Relaxed surfaces of AlTa3B8 (P6/mmm)

Miller indices refer to the conventional cell with roughly a = 6.1 Å, c = 3.3 Å. A slab's termination, or an adsorbate's site, needn't be the most stable one. Unless it was free, the lattice is the bulk crystal's, which may come from another functional.

A (20-21) slab (5 Al, 40 B and 15 Ta atoms), relaxed in r2SCAN:
60
Lattice="6.1167 0 0 3.0583 8.4702 0 0 0 23.8803" pbc="T T F"
B 1.522 0.834 7.479
B 4.595 0.834 7.479
B 3.058 5.049 7.489
B 6.117 5.139 7.565
Al 6.117 2.526 7.709
B 3.058 0.231 7.773
B 6.117 0.208 7.886
Ta 3.058 2.616 7.902
B 4.605 4.432 7.939
B 7.629 4.432 7.939
Ta 4.611 6.882 7.911
Ta 7.623 6.882 7.911
B 1.503 3.364 9.499
B 4.614 3.364 9.499
B 3.058 7.596 9.545
B 6.117 7.58 9.593
Ta 1.534 0.941 9.883
Ta 4.583 0.941 9.883
Ta 3.058 5.165 9.87
Al 6.117 5.156 9.852
B 3.058 2.782 10.208
B 6.117 2.794 10.155
B 4.606 6.996 10.215
B 7.627 6.996 10.215
B 3.058 1.645 11.627
B 6.117 1.67 11.586
B 4.605 5.906 11.596
B 7.629 5.906 11.596
Ta 1.529 3.501 11.94
Ta 4.587 3.501 11.94
Ta 3.058 7.736 11.94
Al 6.117 7.736 11.94
B 1.546 1.096 12.284
B 4.57 1.096 12.284
B 3.058 5.332 12.294
B 6.117 5.357 12.254
B 1.548 0.006 13.665
B 4.569 0.006 13.665
B 3.058 4.208 13.726
B 6.117 4.22 13.672
Al 3.058 1.846 14.029
Ta 6.117 1.838 14.01
Ta 4.592 6.061 13.997
Ta 7.641 6.061 13.997
B 3.058 7.876 14.335
B 6.117 7.892 14.287
B 1.555 3.639 14.382
B 4.561 3.639 14.382
B 1.546 2.571 15.942
B 4.57 2.571 15.942
Ta 1.552 0.12 15.969
Ta 4.564 0.12 15.969
Ta 6.117 4.386 15.978
B 3.058 6.794 15.994
B 6.117 6.771 16.108
Al 3.058 4.476 16.171
B 3.058 1.863 16.316
B 6.117 1.953 16.391
B 4.58 6.168 16.401
B 7.653 6.168 16.401

A (11-21) slab (5 Al, 40 B and 15 Ta atoms), relaxed in r2SCAN with the first 24 atoms held:
60
Lattice="6.9523 0 0 -1.1199 6.8615 0 0 0 25.0208" pbc="T T F"
Ta 0.226 0.265 10.817
B 2.356 1.433 10.797
B 1.035 2.556 10.797
Al 3.142 3.696 10.817
B 5.249 4.836 10.837
B 3.927 5.959 10.837
B 2.356 0.046 11.939
Ta 4.487 1.189 11.939
B -0.334 2.333 11.939
B 5.249 3.497 11.939
Ta 0.451 4.62 11.939
B 2.606 5.743 11.939
B 3.927 3.281 13.042
B 2.606 4.404 13.042
B 6.618 0.946 13.082
Ta 1.796 2.113 13.062
Al 4.713 5.544 13.062
B -0.133 6.684 13.082
B 5.296 0.73 14.184
B 3.927 1.894 14.184
Ta 6.058 3.037 14.184
B 1.236 4.181 14.184
B -0.133 5.345 14.184
Ta 2.022 6.468 14.184
B 6.394 2.169 7.471
B 5.124 3.269 7.5
B 2.4 5.584 7.5
B 1.111 6.66 7.471
Ta 4.297 0.943 7.63
Al 1.641 1.93 7.553
Ta 0.239 4.393 7.63
B 6.445 0.729 8.437
B 3.68 2.996 8.437
B 2.364 4.115 8.437
B -0.319 6.478 8.437
Ta 4.512 5.308 8.585
B 5.071 0.518 9.722
B 3.684 1.667 9.693
Ta 5.856 2.788 9.741
B 1.052 3.905 9.693
B -0.305 5.088 9.722
Ta 1.808 6.229 9.741
Ta 3.361 3.954 15.231
Al 0.461 0.542 15.284
B 2.549 1.644 15.306
B 1.212 2.78 15.306
B 5.473 5.096 15.252
B 4.148 6.222 15.252
Ta 4.684 1.443 16.424
Ta 0.67 4.856 16.424
B 2.558 0.337 16.55
B -0.08 2.579 16.55
B 5.536 3.701 16.612
B 2.761 6.06 16.612
Ta 4.919 5.787 17.345
B 1.105 0.016 17.407
B -0.162 1.094 17.407
Al 2.084 2.451 17.396
B 4.067 3.49 17.487
B 2.79 4.576 17.487

A (10-11) slab (8 Al, 64 B and 24 Ta atoms), relaxed in r2SCAN:
96
Lattice="6.1167 0 0 0 12.487 0 0 0 26.1153" pbc="T T F"
Al 0 12.45 7.452
Ta 3.058 0.128 7.641
B 3.058 2.436 7.983
B 0 2.499 8.073
B 0 8.71 8.1
B 3.058 8.704 8.123
B 1.516 1.705 8.171
B 4.601 1.705 8.171
B 1.531 7.952 8.377
B 4.585 7.952 8.377
Ta 1.519 10.262 8.887
Ta 4.598 10.262 8.887
Ta 1.51 3.968 8.973
Ta 4.607 3.968 8.973
B 1.525 6.382 9.212
B 4.592 6.382 9.212
B 1.52 0.19 9.322
B 4.597 0.19 9.322
B 3.058 5.64 9.638
B 0 5.651 9.674
B 0 11.915 9.75
B 3.058 11.899 9.81
Al 0 1.74 10.237
Al 3.058 7.845 10.167
Ta 3.058 1.765 10.277
Ta 0 7.993 10.295
B 3.058 4.162 10.747
B 0 10.377 10.733
B 3.058 10.353 10.734
B 0 4.144 10.785
B 1.504 3.376 11.2
B 4.613 3.376 11.2
B 1.559 9.608 11.172
B 4.558 9.608 11.172
Ta 1.525 11.996 11.64
Ta 4.591 11.996 11.64
Ta 1.536 5.756 11.661
Ta 4.581 5.756 11.661
B 1.508 1.899 12.139
B 4.608 1.899 12.139
B 1.567 8.133 12.11
B 4.55 8.133 12.11
B 3.058 1.125 12.601
B 0 1.155 12.576
B 0 7.367 12.589
B 3.058 7.397 12.571
Ta 0 9.727 13.028
Al 3.058 9.725 13.033
Al 0 3.515 13.082
Ta 3.058 3.514 13.087
B 0 5.843 13.545
B 3.058 5.874 13.526
B 0 12.115 13.514
B 3.058 12.085 13.539
B 1.492 5.108 14.006
B 4.625 5.108 14.006
B 1.55 11.341 13.977
B 4.567 11.341 13.977
Ta 1.533 1.245 14.475
Ta 4.584 1.245 14.475
Ta 1.522 7.485 14.455
Ta 4.594 7.485 14.455
B 1.499 3.632 14.943
B 4.617 3.632 14.943
B 1.554 9.864 14.915
B 4.562 9.864 14.915
B 3.058 9.096 15.33
B 0 2.887 15.381
B 3.058 2.863 15.382
B 0 9.078 15.369
Ta 3.058 5.247 15.82
Ta 0 11.475 15.838
Al 0 5.395 15.949
Al 3.058 11.501 15.879
B 0 1.342 16.305
B 3.058 1.326 16.365
B 3.058 7.589 16.442
B 0 7.6 16.478
B 1.539 0.564 16.794
B 4.578 0.564 16.794
B 1.533 6.859 16.903
B 4.583 6.859 16.903
Ta 1.548 9.272 17.142
Ta 4.568 9.272 17.142
Ta 1.54 2.978 17.228
Ta 4.577 2.978 17.228
B 1.527 5.288 17.738
B 4.59 5.288 17.738
B 1.543 11.535 17.945
B 4.574 11.535 17.945
B 0 4.536 17.993
B 3.058 4.53 18.016
B 3.058 10.741 18.042
B 0 10.804 18.133
Ta 0 0.626 18.475
Al 3.058 0.791 18.663

A (21-31) slab (6 Al, 48 B and 18 Ta atoms), relaxed in r2SCAN with the first 28 atoms held:
72
Lattice="6.9523 0 0 0.451 8.9942 0 0 0 24.9093" pbc="T T F"
B 5.047 1.31 10.589
B 5.249 5.808 10.61
Ta 2.916 0.202 10.875
Al 3.142 4.699 10.875
B 1.035 3.591 11.14
B 1.236 8.089 11.16
B 2.356 2.503 11.42
B 2.606 6.962 11.451
Ta 0.226 1.377 11.731
Ta 0.451 5.874 11.731
B 5.047 0.251 12.042
B 5.249 4.787 12.011
B 6.618 3.66 12.302
B 6.82 8.158 12.322
Ta 4.487 2.552 12.587
Al 4.713 7.049 12.587
B 2.356 1.445 12.873
B 2.606 5.941 12.852
B 3.927 4.853 13.133
B 3.726 0.318 13.163
Ta 1.796 3.727 13.443
Ta 2.022 8.224 13.443
B 6.82 7.136 13.724
B 6.618 2.601 13.754
B 0.987 1.513 14.034
B 1.236 6.009 14.014
Al 5.832 0.405 14.3
Ta 6.058 4.902 14.3
Ta 7.153 4.555 7.644
Al 7.307 8.944 7.664
B 5.152 3.46 7.752
B 5.338 7.922 7.757
B 6.615 6.781 7.932
Al 1.786 2.333 8.047
B 6.438 2.333 7.985
Ta 4.363 1.175 8.395
Ta 4.572 5.701 8.396
B 2.107 0.136 8.51
B 2.364 4.572 8.558
B 3.851 7.966 8.587
B 3.691 3.44 8.726
Ta 1.803 6.859 9.153
B 6.473 1.302 9.473
B 6.653 5.768 9.496
B 0.837 0.203 9.739
B 1.048 4.616 9.751
Ta 5.848 3.521 10.038
Ta 6.067 8.035 10.044
B 3.677 2.437 10.271
B 3.931 6.925 10.322
B 3.925 3.776 14.575
B 4.155 8.277 14.56
B 5.47 7.185 14.799
B 5.32 2.682 14.897
Ta 3.129 1.546 15.116
Ta 3.347 6.033 15.12
B 0.994 0.506 15.492
B 1.222 4.938 15.515
B 2.558 3.846 15.81
B 2.766 8.404 15.825
Ta 0.638 7.225 15.974
B 6.565 0.43 16.499
B 5.362 1.653 16.498
B 6.826 4.947 16.567
Ta 4.692 3.89 16.743
Ta 4.924 8.378 16.745
B 5.651 6.108 16.813
Al 0.507 2.753 16.89
B 2.627 2.734 17.15
B 2.876 7.254 17.06
B 3.89 1.709 17.336
B 4.095 6.243 17.359

A (30-31) slab (7 Al, 56 B and 21 Ta atoms), relaxed in r2SCAN with the first 30 atoms held:
84
Lattice="6.1167 0 0 3.0583 11.2406 0 0 0 25.8293" pbc="T T F"
B 6.117 6.47 11.33
B 3.058 2.693 11.385
B 6.117 2.708 11.357
Ta 1.529 4.581 11.357
Ta 4.587 4.581 11.357
B 3.058 6.455 11.357
Al 3.058 0.418 12.136
Ta 6.117 0.418 12.136
B 1.556 2.284 12.15
B 4.56 2.284 12.15
B 4.615 9.793 12.122
B 7.619 9.793 12.122
B 3.058 5.608 12.942
B 6.117 5.623 12.915
Ta 4.587 7.496 12.915
Ta 7.646 7.496 12.915
B 3.058 9.37 12.915
B 6.117 9.384 12.887
B 1.556 1.467 13.679
B 4.56 1.467 13.679
Al 3.058 3.333 13.693
Ta 6.117 3.333 13.693
B 1.556 5.199 13.707
B 4.56 5.199 13.707
B 3.058 1.058 14.444
B 6.117 1.044 14.472
B 3.058 8.523 14.5
B 6.117 8.537 14.472
Ta 4.587 10.411 14.472
Ta 7.646 10.411 14.472
B 1.53 0.817 7.644
B 4.587 0.817 7.644
B 3.058 0.585 8.128
B 6.117 0.559 8.099
B 3.058 8.113 8.259
B 6.117 8.184 8.318
Ta 4.609 9.917 8.379
Ta 7.625 9.917 8.379
B 4.6 7.587 8.815
B 7.633 7.587 8.815
Al 6.117 5.742 8.904
B 1.523 4.05 9.017
B 4.594 4.05 9.017
Ta 3.058 5.851 9.129
B 3.058 3.536 9.574
B 6.117 3.554 9.625
Ta 1.534 1.736 9.762
Ta 4.583 1.736 9.762
B 3.058 11.05 9.8
B 6.117 11.058 9.837
B 4.617 6.88 10.552
B 7.616 6.88 10.552
Ta 3.058 8.702 10.61
Al 6.117 8.689 10.582
B 4.604 10.613 10.575
B 7.63 10.613 10.575
B 1.547 4.385 15.239
B 4.569 4.385 15.239
Ta 6.117 6.258 15.237
Al 3.058 6.251 15.259
B 4.567 8.094 15.261
B 7.666 8.094 15.261
B 3.058 3.95 15.941
Ta 1.538 2.075 16.04
Ta 4.579 2.075 16.04
B 6.117 3.939 16.019
B 3.058 0.178 16.077
B 6.117 0.159 16.121
Ta 6.117 9.089 16.701
Al 3.058 9.115 16.824
B 4.575 10.957 16.896
B 7.659 10.957 16.896
B 4.577 7.348 17.013
B 7.657 7.348 17.013
Ta 1.564 4.967 17.474
Ta 4.553 4.967 17.474
B 3.058 6.748 17.496
B 6.117 6.832 17.571
B 6.117 3.24 17.789
Ta 3.058 0.999 18.238
B 3.058 3.299 18.204
Al 6.117 1.04 18.374
B 1.525 2.713 18.362
B 4.591 2.713 18.362

A (10-11) slab (4 Al, 32 B and 12 Ta atoms), relaxed in r2SCAN with the first 20 atoms held:
48
Lattice="6.1167 0 0 3.0583 6.2435 0 0 0 25.648" pbc="T T F"
B 3.058 4.122 10.721
B 6.117 4.095 10.738
B 4.615 3.36 11.197
B 7.619 3.36 11.197
Ta 4.587 5.746 11.656
Ta 7.646 5.746 11.656
B 1.502 1.888 12.115
B 4.615 1.888 12.115
B 3.058 1.126 12.59
B 6.117 1.152 12.574
Ta 3.058 3.498 13.058
Al 6.117 3.498 13.058
B 6.117 5.844 13.542
B 3.058 5.871 13.525
B 4.615 5.109 14.001
B 7.619 5.109 14.001
Ta 1.529 1.251 14.46
Ta 4.587 1.251 14.46
B 4.615 3.637 14.919
B 7.619 3.637 14.919
Al 3.058 6.124 7.432
Ta 3.058 0.111 7.654
B 3.058 2.398 7.999
B 6.117 2.481 8.057
B 1.501 1.695 8.211
B 4.616 1.695 8.211
Ta 4.607 4.004 8.885
Ta 7.626 4.004 8.885
B 1.509 0.17 9.309
B 4.607 0.17 9.309
B 3.058 5.65 9.762
B 6.117 5.641 9.823
Al 6.117 1.723 10.223
Ta 3.058 1.75 10.262
B 3.058 2.844 15.366
B 6.117 2.871 15.367
Ta 3.058 5.255 15.81
Al 6.117 5.396 15.936
B 3.058 1.361 16.45
B 6.117 1.353 16.426
B 1.52 0.614 16.886
B 4.596 0.614 16.886
Ta 1.53 3.042 17.156
Ta 4.586 3.042 17.156
B 4.582 5.317 17.73
B 7.651 5.317 17.73
B 3.058 4.524 18.025
B 6.117 4.543 17.971

A (0001) slab (4 Al, 32 B and 12 Ta atoms), relaxed in r2SCAN with the first 24 atoms held:
48
Lattice="6.1167 0 0 -3.0583 5.2972 0 0 0 26.4665" pbc="T T F"
Al 0 0 10.755
Ta 3.058 0 10.755
Ta -1.529 2.649 10.755
Ta 1.529 2.649 10.755
B 1.502 0.867 12.407
B 4.615 0.867 12.407
B 0 1.734 12.407
B 3.058 1.766 12.407
B 0 3.531 12.407
B 3.058 3.563 12.407
B -1.556 4.43 12.407
B 1.556 4.43 12.407
Al 0 0 14.059
Ta 3.058 0 14.059
Ta -1.529 2.649 14.059
Ta 1.529 2.649 14.059
B 1.502 0.867 15.712
B 4.615 0.867 15.712
B 0 1.734 15.712
B 3.058 1.766 15.712
B 0 3.531 15.712
B 3.058 3.563 15.712
B -1.556 4.43 15.712
B 1.556 4.43 15.712
Al 0 0 6.826
Ta 3.058 0 7.576
Ta -1.529 2.649 7.576
Ta 1.529 2.649 7.576
B 1.507 0.87 9.092
B 4.609 0.87 9.092
B 0 1.74 9.092
B 3.058 1.766 9.128
B 0 3.531 9.128
B 3.058 3.557 9.092
B -1.551 4.427 9.092
B 1.551 4.427 9.092
Ta 3.058 0 17.334
Ta -1.529 2.649 17.334
Ta 1.529 2.649 17.334
Al 0 0 17.632
B 1.533 0.885 18.999
B 4.584 0.885 18.999
B 0 1.77 18.999
B 3.058 1.766 18.951
B 0 3.531 18.951
B 3.058 3.527 18.999
B -1.525 4.412 18.999
B 1.525 4.412 18.999

A (11-22) slab (8 Al, 64 B and 24 Ta atoms), relaxed in r2SCAN:
96
Lattice="6.9523 0 0 0 10.5944 0 0 0 26.53" pbc="T T F"
B 2.22 0.826 7.691
Ta 5.664 7.881 7.694
B 2.205 9.757 7.654
Al 4.287 5.348 8.118
B 0.851 8.787 8.084
B 0.846 1.8 8.159
B 0.847 3.506 8.303
B 0.825 7.085 8.269
Ta 4.201 10.557 8.353
B 6.411 9.757 8.734
B 6.411 0.924 8.8
B 6.454 4.366 8.833
B 6.46 6.133 8.821
Ta 2.894 2.645 8.942
Ta 2.961 7.958 8.951
B 5.081 1.799 9.538
B 5.075 3.548 9.535
Al 1.402 0.007 9.578
Ta 1.603 5.285 9.616
B 5.1 7.022 9.679
B 5.1 8.836 9.682
B 3.752 4.419 10.335
B 3.74 6.163 10.347
B 3.726 0.883 10.397
Ta 0.224 2.627 10.408
Ta 0.239 7.965 10.376
B 3.7 9.73 10.417
Al 5.877 5.255 10.97
Ta 5.852 0.007 11.098
B 2.374 1.748 11.051
B 2.381 3.538 11.086
B 2.368 7.066 11.101
B 2.37 8.85 11.093
B 1.048 0.863 11.795
Ta 4.491 2.667 11.827
B 0.996 4.441 11.8
B 0.991 6.178 11.798
Ta 4.493 7.935 11.832
B 1.042 9.725 11.807
Al 3.145 0.006 12.53
B 6.62 1.768 12.54
B 6.621 3.578 12.539
Ta 3.15 5.303 12.524
B 6.629 7.036 12.554
B 6.624 8.834 12.555
Ta 1.784 2.651 13.243
B 5.297 4.441 13.244
B 5.24 0.867 13.272
B 5.305 6.164 13.258
Ta 1.809 7.948 13.287
B 5.248 9.738 13.286
Ta 0.443 0.006 14.006
B 3.916 1.739 13.976
B 3.921 3.537 13.975
Al 0.447 5.303 14
B 3.925 7.065 13.99
B 3.924 8.876 13.991
B 2.602 0.88 14.732
Ta 6.052 2.638 14.698
B 2.551 4.428 14.723
B 2.544 6.16 14.736
Ta 6.054 7.964 14.703
B 2.597 9.738 14.73
B 1.225 1.769 15.429
B 1.223 3.553 15.437
Ta 4.693 5.304 15.432
B 1.212 8.836 15.444
B 1.218 7.046 15.479
Al 4.669 10.552 15.56
B 6.845 4.432 16.113
B 6.819 6.18 16.133
Ta 3.369 7.925 16.122
B 6.805 0.865 16.183
Ta 3.354 2.668 16.154
B 6.793 9.717 16.195
B 5.445 3.539 16.848
B 5.445 1.724 16.851
Ta 1.99 10.583 16.914
Al 2.191 5.305 16.952
B 5.464 7.096 16.992
B 5.47 8.845 16.995
Ta 0.632 2.661 17.579
Ta 0.699 7.943 17.588
B 4.085 0.836 17.709
B 4.134 6.221 17.73
B 4.091 9.664 17.697
B 4.134 4.46 17.796
Ta 6.344 5.26 18.177
B 2.745 8.803 18.227
B 2.768 1.788 18.261
Al 6.258 0.051 18.412
B 2.741 3.49 18.446
B 2.747 7.097 18.371
Ta 4.881 2.584 18.837
B 1.373 6.124 18.839
B 1.388 4.46 18.876

A (11-22) slab (8 Al, 64 B and 24 Ta atoms), relaxed in r2SCAN with the first 36 atoms held:
96
Lattice="6.9523 0 0 0 10.5944 0 0 0 27.244" pbc="T T F"
Ta 5.832 0 11.811
B 2.356 1.734 11.811
B 2.356 3.531 11.811
Al 5.832 5.297 11.811
B 2.356 7.063 11.811
B 2.356 8.86 11.811
B 1.035 0.867 12.525
Ta 4.487 2.649 12.538
Ta 4.487 7.946 12.538
B 1.035 9.727 12.525
B 0.987 4.43 12.551
B 0.987 6.164 12.551
Al 3.142 0 13.265
B 6.618 1.766 13.265
B 6.618 3.563 13.265
Ta 3.142 5.297 13.265
B 6.618 7.032 13.265
B 6.618 8.829 13.265
B 5.249 0.867 14.005
Ta 1.796 2.649 13.992
B 5.296 4.43 13.979
B 5.296 6.164 13.979
Ta 1.796 7.946 13.992
B 5.249 9.727 14.005
Ta 0.451 0 14.719
B 3.927 1.734 14.719
B 3.927 3.531 14.719
Al 0.451 5.297 14.719
B 3.927 7.063 14.719
B 3.927 8.86 14.719
B 2.606 0.867 15.433
Ta 6.058 2.649 15.446
Ta 6.058 7.946 15.446
B 2.606 9.727 15.433
B 2.558 4.43 15.459
B 2.558 6.164 15.459
Al 6.885 0 7.63
B 2.181 0.822 8.365
Ta 5.682 2.665 8.377
Ta 5.682 7.929 8.377
B 2.181 9.773 8.365
Al 4.278 5.297 8.549
B 0.864 1.848 8.73
B 0.864 8.747 8.73
Ta 4.218 0 9.016
B 0.818 3.535 8.964
B 0.818 7.06 8.964
B 6.425 0.882 9.642
Ta 2.943 2.675 9.635
B 6.436 4.429 9.564
B 6.436 6.165 9.564
Ta 2.943 7.92 9.635
B 6.425 9.712 9.642
Al 1.509 0 10.368
B 5.062 1.778 10.385
B 5.073 3.577 10.369
Ta 1.593 5.297 10.356
B 5.073 7.018 10.369
B 5.062 8.817 10.385
B 3.679 0.87 11.112
Ta 0.228 2.643 11.085
B 3.727 4.429 11.055
B 3.727 6.166 11.055
Ta 0.228 7.951 11.085
B 3.679 9.725 11.112
B 1.212 1.755 16.155
B 1.221 3.555 16.174
Ta 4.696 5.297 16.156
B 1.221 7.039 16.174
B 1.212 8.839 16.155
Al 4.755 0 16.4
Ta 3.355 2.672 16.829
B 6.816 4.424 16.849
B 6.816 6.171 16.849
Ta 3.355 7.922 16.829
B 6.814 0.871 16.992
B 6.814 9.723 16.992
Ta 2.03 0 17.62
B 5.47 1.74 17.722
B 5.462 3.491 17.727
Al 2.222 5.297 17.688
B 5.462 7.103 17.727
B 5.47 8.854 17.722
Ta 0.715 2.705 18.264
Ta 0.715 7.889 18.264
B 4.083 0.909 18.395
B 4.083 9.686 18.395
B 4.151 4.399 18.455
B 4.151 6.195 18.455
B 2.727 1.785 18.919
Ta 6.343 5.297 18.893
B 2.727 8.809 18.919
B 2.77 3.495 19.069
B 2.77 7.1 19.069
B 1.4 4.461 19.545
B 1.4 6.133 19.545

A (10-12) slab (7 Al, 56 B and 21 Ta atoms), relaxed in r2SCAN with the first 32 atoms held:
84
Lattice="6.1167 0 0 0 11.0978 0 0 0 25.6789" pbc="T T F"
B 0 3.132 10.877
B 3.058 3.162 10.868
B 1.502 2.304 11.135
B 4.615 2.304 11.135
Ta 0 7.025 11.394
Al 3.058 7.025 11.394
B 1.502 0.648 11.652
B 4.615 0.648 11.652
B 0 10.918 11.91
B 3.058 10.888 11.919
Ta 1.529 4.497 12.182
Ta 4.587 4.497 12.182
B 0 9.203 12.445
B 3.058 9.173 12.454
B 1.556 8.345 12.713
B 4.56 8.345 12.713
Al 0 1.968 12.971
Ta 3.058 1.968 12.971
B 1.556 6.689 13.229
B 4.56 6.689 13.229
B 0 5.831 13.497
B 3.058 5.861 13.487
Ta 1.529 10.538 13.76
Ta 4.587 10.538 13.76
B 0 4.116 14.032
B 3.058 4.146 14.023
B 1.502 3.288 14.29
B 4.615 3.288 14.29
Ta 0 8.009 14.548
Al 3.058 8.009 14.548
B 1.502 1.632 14.807
B 4.615 1.632 14.807
Al 3.058 5.883 7.661
Ta 1.537 8.484 7.656
Ta 4.58 8.484 7.656
B 0 2.175 7.931
B 3.058 2.185 7.882
B 1.53 1.389 7.971
B 4.586 1.389 7.971
Ta 0 6.148 8.362
B 1.54 10.771 8.411
B 4.577 10.771 8.411
B 0 9.948 8.6
B 3.058 9.943 8.659
Ta 1.536 3.499 9.039
Ta 4.581 3.499 9.039
B 3.058 8.227 9.334
B 0 8.257 9.345
B 1.562 7.362 9.601
B 4.555 7.362 9.601
Al 0 0.849 9.704
Ta 3.058 0.951 9.866
B 1.546 5.694 10.09
B 4.571 5.694 10.09
B 3.058 4.863 10.309
B 0 4.844 10.351
Ta 1.517 9.565 10.62
Ta 4.599 9.565 10.62
B 0 0.802 15.059
B 3.058 0.771 15.051
Ta 1.536 5.49 15.322
Ta 4.581 5.49 15.322
B 3.058 10.15 15.599
B 0 10.17 15.562
B 1.541 9.295 15.835
B 4.576 9.295 15.835
Ta 3.058 2.979 16.078
Al 0 3.126 16.248
B 1.545 7.621 16.461
B 4.572 7.621 16.461
B 0 6.792 16.72
B 3.058 6.783 16.676
Ta 1.529 0.411 16.873
Ta 4.588 0.411 16.873
B 0 5.122 17.211
B 3.058 5.112 17.179
B 1.533 4.286 17.448
B 4.583 4.286 17.448
Ta 0 8.987 17.507
Al 3.058 9.063 17.728
B 1.523 2.554 17.9
B 4.593 2.554 17.9
B 3.058 1.737 17.991
B 0 1.761 17.975
